Relaxed crystal structures

K3NaTh2O6 (C2/c), relaxed in r2SCAN:
{"group": "C2/c", "cell": {"a": 6.292, "b": 10.906, "c": 12.611, "beta": 99.56}, "sites": [["K", "4c", 0.25, 0.25, 0], ["K", "8f", 0.2324, 0.0775, 0.4998], ["Na", "4e", 0, 0.9163, 0.25], ["Th", "4e", 0, 0.2505, 0.25], ["Th", "4e", 0, 0.5832, 0.25], ["O", "8f", 0.0991, 0.4166, 0.1517], ["O", "8f", 0.151, 0.2672, 0.6521], ["O", "8f", 0.1503, 0.0995, 0.1527]]}

NaYb4LuO6 (C2/m), relaxed in r2SCAN:
{"group": "C2/m", "cell": {"a": 5.844, "b": 10.029, "c": 5.828, "beta": 109.92}, "sites": [["Lu", "2b", 0, 0.5, 0], ["Yb", "4g", 0, 0.1636, 0], ["Na", "2c", 0, 0, 0.5], ["Yb", "4h", 0, 0.3308, 0.5], ["O", "4i", 0.2676, 0, 0.238], ["O", "8j", 0.2372, 0.3348, 0.2394]]}

NaLu2O2N (P-3m1), relaxed in r2SCAN:
{"group": "P-3m1", "cell": {"a": 3.332, "c": 8.212}, "sites": [["Na", "1a", 0, 0, 0], ["O", "2d", "1/3", "2/3", 0.193], ["Lu", "2d", "1/3", "2/3", 0.6682], ["N", "1b", 0, 0, 0.5]]}

NaYb4O4F (I4/m), relaxed in r2SCAN:
{"group": "I4/m", "cell": {"a": 7.617, "c": 4.766}, "sites": [["Na", "2a", 0, 0, 0], ["F", "2b", 0, 0, 0.5], ["Yb", "8h", 0.1873, 0.3885, 0], ["O", "8h", 0.3075, 0.106, 0]]}

NaLu3CO3 (Pm-3m), relaxed in r2SCAN:
{"group": "Pm-3m", "cell": {"a": 4.707}, "sites": [["Na", "1a", 0, 0, 0], ["C", "1b", 0.5, 0.5, 0.5], ["Lu", "3c", 0, 0.5, 0.5], ["O", "3d", 0.5, 0, 0]]}

NaLu5C2O4 (C2/m), relaxed in r2SCAN:
{"group": "C2/m", "cell": {"a": 17.365, "b": 3.391, "c": 5.875, "beta": 108.97}, "sites": [["Na", "2a", 0, 0, 0], ["Lu", "2d", 0, 0.5, 0.5], ["Lu", "4i", 0.169, 0, 0.5015], ["Lu", "4i", 0.6696, 0, 1.0103], ["C", "4i", 0.2481, 0, 0.2428], ["O", "4i", 0.0762, 0, 0.7234], ["O", "4i", 0.5846, 0, 0.2802]]}

NaLu5C2O4 (C2/m), relaxed in r2SCAN:
{"group": "C2/m", "cell": {"a": 11.235, "b": 3.383, "c": 9.488, "beta": 115.22}, "sites": [["Na", "2a", 0, 0, 0], ["Lu", "2c", 0, 0, 0.5], ["Lu", "4i", 0.3347, 0, 0.1694], ["Lu", "4i", 0.3285, 0, 0.6646], ["C", "4i", 0.3306, 0, 0.4109], ["O", "4i", -0.0071, 0, 0.2444], ["O", "4i", 0.3141, 0, 0.9134]]}

NaLu5C2O4 (Cmmm), relaxed in r2SCAN:
{"group": "Cmmm", "cell": {"a": 4.736, "b": 14.285, "c": 4.744}, "sites": [["Na", "2a", 0, 0, 0], ["Lu", "2c", 0.5, 0, 0.5], ["O", "2b", 0.5, 0, 0], ["O", "2d", 0, 0, 0.5], ["Lu", "4i", 0, 0.3374, 0], ["Lu", "4j", 0, 0.1658, 0.5], ["O", "4i", 0, 0.1738, 0], ["C", "4j", 0, 0.3363, 0.5]]}

NaLu5C2O4 (C2/m), relaxed in r2SCAN:
{"group": "C2/m", "cell": {"a": 14.66, "b": 3.379, "c": 6.738, "beta": 103.36}, "sites": [["Na", "2a", 0, 0, 0], ["Lu", "2c", 0, 0, 0.5], ["Lu", "4i", 0.3368, 0, 0.1733], ["Lu", "4i", 0.3334, 0, 0.6628], ["C", "4i", 0.1655, 0, 0.5862], ["O", "4i", 0.172, 0, 0.0818], ["O", "4i", 0.4988, 0, 0.2652]]}
